Relaxed point defects in NbOCl2 (C2)

Each is one defect in a periodic cell, named by the atoms that it adds and removes. Nearby atoms may have rearranged, and its site needn't be the most stable one. Unless it was free, the lattice is the bulk crystal's, which may come from another functional.

One O vacancy (Cl48Nb24O23), loosely relaxed in r2SCAN+rVV10:
95
Lattice="12.8924 0 -0.1438 3.4704 0 -12.9383 1.7352 11.6176 -6.4692" pbc="T T T"
Nb 11.177 9.633 -17.672
Nb 17.601 11.3 -17.73
O 11.217 11.499 -17.733
O 4.739 9.547 -17.627
Cl 15.344 11.572 -16.898
Cl 15.316 7.617 -16.841
Cl 8.901 9.55 -16.777
Cl 12.68 5.664 -15.725
Cl 12.684 9.549 -15.736
Cl 6.234 11.595 -15.722
Cl 6.238 7.631 -15.649
Nb 16.846 3.771 -14.939
Nb 16.843 7.632 -14.912
O 16.823 9.568 -14.912
Nb 16.843 11.515 -14.921
O 10.368 3.752 -14.77
O 16.796 5.681 -14.832
Nb 10.405 5.759 -14.834
O 10.368 7.626 -14.773
Nb 10.409 9.632 -14.839
O 10.372 11.498 -14.775
Cl 14.72 7.624 -13.5
Cl 8.281 9.537 -13.45
Cl 14.734 11.518 -13.53
Cl 8.279 1.783 -13.444
Cl 14.743 3.553 -13.438
Cl 8.278 5.656 -13.444
Cl 11.565 1.783 -12.594
Cl 11.567 5.654 -12.587
Cl 11.566 9.53 -12.592
Cl 5.034 0.047 -12.472
Cl 5.027 3.543 -12.457
Cl 5.092 7.611 -12.501
Cl 5.099 11.517 -12.537
O 9.482 3.753 -11.262
O 9.48 7.627 -11.261
O 9.48 11.5 -11.262
Nb 15.868 11.55 -11.252
Nb 9.447 1.888 -11.199
Nb 15.86 3.94 -11.243
O 3.005 5.692 -11.171
Nb 9.44 5.761 -11.2
Nb 15.866 7.761 -11.243
Nb 9.442 9.635 -11.201
O 3.018 9.58 -11.145
Cl 13.606 3.666 -10.406
Cl 13.587 7.623 -10.373
Cl 13.578 11.472 -10.391
Cl 7.18 1.795 -10.297
Cl 7.166 5.662 -10.302
Cl 7.169 9.545 -10.305
Cl 10.956 1.797 -9.263
Cl 10.948 5.666 -9.264
Cl 10.947 9.551 -9.26
Cl 4.49 3.646 -9.232
Cl 4.501 7.614 -9.185
Cl 4.515 11.472 -9.189
O 15.108 1.815 -8.55
Nb 15.119 11.54 -8.49
Nb 8.684 1.887 -8.36
Nb 15.102 3.788 -8.429
O 15.091 5.677 -8.446
Nb 8.674 5.76 -8.364
Nb 15.11 7.675 -8.444
Nb 8.673 9.633 -8.369
O 15.065 9.567 -8.365
O 8.638 3.752 -8.305
O 8.634 7.626 -8.304
O 8.634 11.499 -8.302
Cl 6.547 1.783 -6.981
Cl 12.997 3.718 -7.042
Cl 6.546 5.653 -6.977
Cl 12.994 7.599 -7.024
Cl 6.545 9.53 -6.978
Cl 9.835 1.784 -6.114
Cl 9.83 5.656 -6.117
Cl 9.834 9.532 -6.121
Cl 3.353 3.72 -6.049
Cl 3.349 7.608 -6.028
Nb 14.123 3.711 -4.759
O 7.743 3.753 -4.792
Nb 14.128 7.494 -4.762
O 7.745 7.626 -4.79
Nb 7.701 1.889 -4.731
Nb 7.704 5.76 -4.727
O 1.283 1.81 -4.644
O 1.275 5.657 -4.645
Cl 11.834 3.759 -3.904
Cl 5.426 1.798 -3.837
Cl 5.431 5.668 -3.833
Cl 9.206 1.798 -2.794
Cl 2.773 3.762 -2.701
O 13.354 1.815 -2.007
Nb 6.931 1.887 -1.902
Cl 11.279 0.037 -0.517

One O vacancy (Cl48Nb24O23, charge +2), loosely relaxed in r2SCAN+rVV10:
95
Lattice="12.8924 0 -0.1438 3.4704 0 -12.9383 1.7352 11.6176 -6.4692" pbc="T T T"
O 4.739 9.498 -17.66
Nb 11.17 9.622 -17.666
Nb 17.603 11.254 -17.729
O 11.199 11.489 -17.72
Cl 15.363 11.549 -16.881
Cl 15.346 7.559 -16.826
Cl 8.892 9.537 -16.764
Cl 12.679 5.651 -15.722
Cl 6.208 7.573 -15.653
Cl 12.685 9.535 -15.732
Cl 6.217 11.556 -15.719
Nb 16.838 3.8 -14.89
Nb 16.834 7.675 -14.878
O 16.834 9.55 -14.926
Nb 16.839 11.553 -14.897
O 10.37 3.741 -14.77
Nb 10.4 5.748 -14.825
O 16.795 5.661 -14.767
O 10.376 7.615 -14.772
Nb 10.405 9.621 -14.828
O 10.382 11.488 -14.774
Cl 14.719 7.603 -13.489
Cl 14.736 11.487 -13.523
Cl 8.263 1.773 -13.443
Cl 14.749 3.512 -13.423
Cl 8.267 5.645 -13.443
Cl 8.273 9.524 -13.448
Cl 11.562 1.775 -12.584
Cl 11.567 5.644 -12.575
Cl 11.567 9.52 -12.577
Cl 5.028 0.041 -12.45
Cl 5.088 7.601 -12.488
Cl 5.1 11.481 -12.527
Cl 5.024 3.504 -12.442
O 9.463 3.743 -11.25
Nb 15.87 3.953 -11.255
Nb 9.441 1.877 -11.194
O 3.013 5.708 -11.203
Nb 9.434 5.75 -11.195
O 9.463 7.617 -11.247
Nb 15.868 7.752 -11.247
O 3.017 9.573 -11.202
Nb 9.436 9.623 -11.196
O 9.461 11.49 -11.25
Nb 2.984 11.525 -11.121
Cl 13.634 3.646 -10.401
Cl 13.612 7.622 -10.356
Cl 13.616 11.47 -10.374
Cl 7.17 1.786 -10.287
Cl 7.155 5.655 -10.294
Cl 7.158 9.533 -10.295
Cl 10.956 1.789 -9.261
Cl 10.949 5.657 -9.262
Cl 10.946 9.543 -9.255
Cl 4.476 3.635 -9.241
Cl 4.472 7.621 -9.185
Cl 4.477 11.465 -9.193
O 15.127 1.803 -8.552
Nb 8.68 1.876 -8.354
Nb 15.105 3.813 -8.417
Nb 8.669 5.748 -8.358
O 15.102 5.677 -8.445
Nb 15.1 7.694 -8.408
Nb 8.666 9.621 -8.358
Nb 15.105 11.559 -8.443
O 8.645 3.741 -8.305
O 8.642 7.615 -8.304
O 15.059 9.566 -8.311
O 8.636 11.488 -8.3
Cl 6.539 1.773 -6.982
Cl 13.003 3.706 -7.049
Cl 6.537 5.643 -6.979
Cl 12.988 7.579 -7.02
Cl 6.533 9.521 -6.976
Cl 9.835 1.775 -6.103
Cl 3.365 3.707 -6.053
Cl 9.829 5.643 -6.108
Cl 9.832 9.519 -6.108
Cl 3.354 7.591 -6.019
O 1.3 1.796 -4.759
O 7.724 3.743 -4.781
O 7.727 7.616 -4.779
Nb 7.694 1.877 -4.73
O 1.29 5.627 -4.73
Nb 7.699 5.749 -4.725
Nb 1.247 3.68 -4.637
Nb 1.242 7.456 -4.633
Cl 11.88 3.733 -3.887
Cl 5.414 1.787 -3.83
Cl 5.421 5.658 -3.824
Cl 9.203 1.789 -2.792
Cl 2.737 3.734 -2.708
O 13.358 1.803 -1.965
Nb 6.922 1.876 -1.894
Cl 11.275 0.038 -0.495

One O vacancy (Cl48Nb24O23, charge +1, atomic moments summing to 0.9 μB), loosely relaxed in r2SCAN+rVV10:
95
Lattice="12.8924 0 -0.1438 3.4704 0 -12.9383 1.7352 11.6176 -6.4692" pbc="T T T"
Nb 11.177 9.636 -17.674
Nb 17.601 11.298 -17.725
O 11.21 11.504 -17.73
O 4.733 9.537 -17.633
Cl 15.352 11.588 -16.888
Cl 15.332 7.602 -16.842
Cl 8.901 9.553 -16.772
Cl 12.677 5.667 -15.728
Cl 6.229 7.614 -15.658
Cl 12.686 9.551 -15.738
Cl 6.227 11.601 -15.72
Nb 16.844 3.799 -14.92
Nb 16.844 7.664 -14.912
O 16.829 9.58 -14.909
Nb 16.842 11.542 -14.907
O 10.369 3.754 -14.771
O 16.794 5.682 -14.777
Nb 10.402 5.762 -14.832
O 10.376 7.628 -14.774
Nb 10.41 9.634 -14.836
O 10.383 11.501 -14.775
Cl 14.723 7.626 -13.498
Cl 8.28 9.537 -13.454
Cl 14.735 11.525 -13.53
Cl 8.271 1.787 -13.445
Cl 14.746 3.527 -13.43
Cl 8.273 5.658 -13.446
Cl 11.563 1.789 -12.591
Cl 11.567 5.657 -12.584
Cl 11.569 9.532 -12.586
Cl 5.028 0.051 -12.459
Cl 5.092 7.622 -12.499
Cl 5.104 11.523 -12.534
Cl 5.028 3.521 -12.448
O 9.472 3.757 -11.26
Nb 15.869 3.963 -11.257
O 9.471 7.631 -11.259
O 9.469 11.504 -11.262
Nb 9.446 1.891 -11.198
O 3.014 5.706 -11.2
Nb 9.439 5.764 -11.201
O 3.021 9.604 -11.188
Nb 9.441 9.637 -11.204
Nb 2.982 7.796 -11.121
Nb 2.983 11.597 -11.119
Cl 13.621 3.681 -10.408
Cl 13.61 7.639 -10.377
Cl 13.602 11.472 -10.384
Cl 7.179 1.801 -10.292
Cl 7.164 5.668 -10.301
Cl 7.166 9.547 -10.305
Cl 10.957 1.806 -9.264
Cl 10.949 5.672 -9.268
Cl 10.946 9.554 -9.262
Cl 4.489 3.666 -9.243
Cl 4.488 7.636 -9.202
Cl 4.494 11.47 -9.194
O 15.128 1.829 -8.569
O 15.103 5.691 -8.456
Nb 15.112 11.558 -8.464
Nb 8.684 1.889 -8.358
Nb 15.107 3.805 -8.425
Nb 8.673 5.762 -8.365
Nb 15.108 7.692 -8.433
Nb 8.669 9.634 -8.367
O 8.646 3.755 -8.306
O 8.642 7.628 -8.306
O 15.058 9.576 -8.314
O 8.636 11.501 -8.302
Cl 13.003 3.728 -7.052
Cl 6.547 1.787 -6.985
Cl 6.543 5.655 -6.984
Cl 12.995 7.594 -7.031
Cl 6.541 9.533 -6.981
Cl 9.837 1.788 -6.11
Cl 3.364 3.73 -6.056
Cl 9.832 5.657 -6.116
Cl 9.834 9.533 -6.119
Cl 3.353 7.604 -6.031
O 7.733 3.757 -4.792
Nb 14.134 7.507 -4.778
O 7.736 7.63 -4.79
O 1.287 1.829 -4.71
Nb 7.699 1.891 -4.734
O 1.275 5.662 -4.67
Nb 7.703 5.763 -4.732
Nb 1.242 3.752 -4.627
Cl 11.857 3.758 -3.897
Cl 5.422 1.804 -3.836
Cl 5.429 5.674 -3.832
Cl 9.202 1.802 -2.796
Cl 2.76 3.756 -2.704
O 13.356 1.817 -1.973
Nb 6.925 1.889 -1.899
Cl 11.277 0.045 -0.504

One O vacancy (Cl24Nb12O11, charge +2), loosely relaxed in HSE06:
47
Lattice="4.711 -5.8088 6.3973 4.711 5.8088 6.3973 -8.1814 -5.8088 6.5411" pbc="T T T"
Nb -0.493 -0.293 1.821
Cl 1.002 -0.025 3.68
O -1.249 -2.045 4.61
Nb -1.255 -0.014 4.641
Nb -1.261 -3.886 4.654
Cl -3.331 -4.024 6.033
Cl 3.086 1.794 6.02
Cl 3.121 -2.29 6.068
Cl -0.118 -0.15 6.85
Cl -0.131 -4.021 6.87
Cl -6.645 -5.718 7.049
O 4.244 -0.134 8.145
Nb 4.219 -1.893 8.231
Nb 4.218 1.824 8.222
O 4.237 3.746 8.152
O -2.204 -5.916 8.273
Nb -2.214 -3.879 8.304
O -2.204 -2.044 8.264
Nb -2.213 -0.008 8.276
Cl 1.993 -5.833 9.063
Cl 1.999 -2.175 9.087
Cl 1.976 1.794 9.107
Cl -4.467 -7.843 9.215
Cl -4.452 -3.997 9.225
Cl 5.702 -2.172 10.099
Cl 5.704 1.799 10.123
Cl -0.736 -7.851 10.228
Cl -0.734 -3.994 10.233
Cl -0.73 -0.144 10.203
O 3.475 -3.989 10.965
O 3.461 -0.118 11.024
O -2.976 -9.792 11.078
Nb -2.982 -7.763 11.131
Nb -2.974 -3.881 11.137
Nb 3.454 -1.952 11.057
Nb -2.974 -0.01 11.092
O -3.011 -5.924 11.243
O -3.014 -2.036 11.245
Cl 1.381 -5.956 12.403
Cl 1.379 -2.093 12.424
Cl 7.83 0.087 12.463
Cl 4.588 -2.094 13.268
Cl -1.933 -8.108 13.448
Cl -1.871 -4.013 13.429
O 2.506 -3.981 14.651
Nb 2.492 -1.943 14.7
Cl 0.248 -5.958 15.585

One O vacancy (Cl24Nb12O11, charge +1, atomic moments summing to 0.9 μB), loosely relaxed in HSE06:
47
Lattice="4.711 -5.8088 6.3973 4.711 5.8088 6.3973 -8.1814 -5.8088 6.5411" pbc="T T T"
Nb -0.498 -0.273 1.848
Cl 1.009 -0.012 3.697
Nb -1.239 -3.915 4.589
O -1.25 -2.034 4.624
Nb -1.255 -0.053 4.647
Cl -3.326 -4.017 6.016
Cl 3.095 1.799 5.963
Cl 3.121 -2.28 6.058
Cl -0.123 -4.014 6.854
Cl -0.118 -0.128 6.874
Cl -6.628 -5.736 7.031
O 4.251 -0.144 8.131
O 4.243 3.773 8.142
Nb 4.215 -1.893 8.247
Nb 4.224 1.841 8.211
O -2.202 -5.915 8.272
Nb -2.203 -3.88 8.269
O -2.203 -2.038 8.26
Nb -2.217 -0.009 8.287
Cl 1.981 -5.822 9.075
Cl 1.988 -2.165 9.091
Cl 1.964 1.803 9.076
Cl -4.473 -7.839 9.215
Cl -4.447 -3.999 9.194
Cl 5.711 -2.166 10.107
Cl 5.737 1.807 10.102
Cl -0.735 -7.852 10.234
Cl -0.725 -3.993 10.207
Cl -0.732 -0.133 10.214
O 3.477 -3.987 10.954
O 3.461 -0.127 11.031
O -2.98 -9.789 11.076
Nb -2.986 -7.768 11.135
Nb -2.969 -3.885 11.116
Nb 3.454 -1.983 11.06
Nb -2.982 -0.014 11.109
O -3.003 -5.925 11.221
O -3.003 -2.033 11.206
Cl 1.367 -5.935 12.423
Cl 1.371 -2.089 12.437
Cl 7.823 0.068 12.441
Cl 4.586 -2.091 13.284
Cl -1.927 -8.103 13.437
Cl -1.844 -4.009 13.376
O 2.502 -3.976 14.656
Nb 2.49 -1.945 14.707
Cl 0.242 -5.952 15.591

One O vacancy (Cl24Nb12O11), loosely relaxed in HSE06:
47
Lattice="4.711 -5.8088 6.3973 4.711 5.8088 6.3973 -8.1814 -5.8088 6.5411" pbc="T T T"
Nb -0.513 -0.252 1.901
Cl 1.019 0.002 3.717
Nb -1.22 -3.924 4.522
O -1.247 -2.03 4.613
Nb -1.254 -0.071 4.648
Cl 3.1 1.803 5.942
Cl -3.316 -4.012 6.002
Cl 3.116 -2.243 6.045
Cl -0.125 -4.008 6.838
Cl -0.121 -0.129 6.895
Cl -6.625 -5.772 7.025
O 4.256 -0.148 8.116
O 4.247 3.766 8.124
Nb -2.2 -3.881 8.248
Nb 4.219 1.838 8.229
O -2.202 -5.915 8.273
O -2.204 -2.036 8.261
Nb 4.208 -1.908 8.283
Nb -2.221 -0.012 8.299
Cl 1.963 -5.805 9.088
Cl 1.98 -2.174 9.103
Cl 1.943 1.809 9.052
Cl -4.474 -7.841 9.219
Cl -4.447 -3.996 9.178
Cl 5.717 -2.172 10.123
Cl 5.768 1.815 10.093
Cl -0.735 -7.853 10.241
Cl -0.726 -3.989 10.195
Cl -0.735 -0.13 10.227
O 3.479 -3.995 10.961
O 3.465 -0.14 11.022
O -2.983 -9.788 11.087
Nb -2.989 -7.768 11.146
Nb -2.972 -3.887 11.108
Nb 3.456 -1.985 11.066
Nb -2.989 -0.016 11.129
O -2.999 -5.925 11.2
O -2.999 -2.032 11.181
Cl 1.359 -5.932 12.442
Cl 7.821 0.033 12.436
Cl 1.362 -2.087 12.453
Cl 4.588 -2.088 13.302
Cl -1.915 -8.069 13.427
Cl -1.84 -4.005 13.351
O 2.5 -3.976 14.667
Nb 2.49 -1.946 14.712
Cl 0.238 -5.948 15.601
